Relaxed surfaces of Nb6Si2O11 (R-3m)

Miller indices refer to the conventional cell with roughly a = 6.0 Å, c = 24.2 Å. A slab's termination, or an adsorbate's site, needn't be the most stable one. Unless it was free, the lattice is the bulk crystal's, which may come from another functional.

A (0001) slab (12 Nb, 22 O and 4 Si atoms), relaxed in r2SCAN:
38
Lattice="5.9817 0 0 -2.9908 5.1803 0 0 0 28.7232" pbc="T T F"
Si 0 0 7.213
O 1.342 0.775 8.029
O 4.639 0.775 8.029
O 2.991 3.63 8.029
O 0 3.454 8.078
Nb 2.991 0.101 9.099
Nb 1.583 2.539 9.099
Nb 4.398 2.539 9.099
O 0 1.737 10.317
O -1.487 4.312 10.317
O 1.487 4.312 10.317
Nb 1.584 0.914 11.457
Nb 4.398 0.914 11.457
Nb 2.991 3.352 11.457
O 0 0 12.484
O -1.347 2.676 12.624
O 1.347 2.676 12.624
O 0 5.009 12.624
Si 0 3.454 13.199
Si 0 3.454 15.524
O 0 1.898 16.1
O -1.347 4.231 16.1
O 1.347 4.231 16.1
O 2.991 1.727 16.239
Nb 1.407 0.812 17.266
Nb 4.575 0.812 17.266
Nb 2.991 3.555 17.266
O -1.487 2.595 18.406
O 1.487 2.595 18.406
O 0 5.17 18.406
Nb 0 1.625 19.624
Nb -1.583 4.368 19.624
Nb 1.583 4.368 19.624
O 0 3.454 20.645
O 1.648 0.952 20.694
O 4.333 0.952 20.694
O 2.991 3.277 20.694
Si 2.991 1.727 21.51
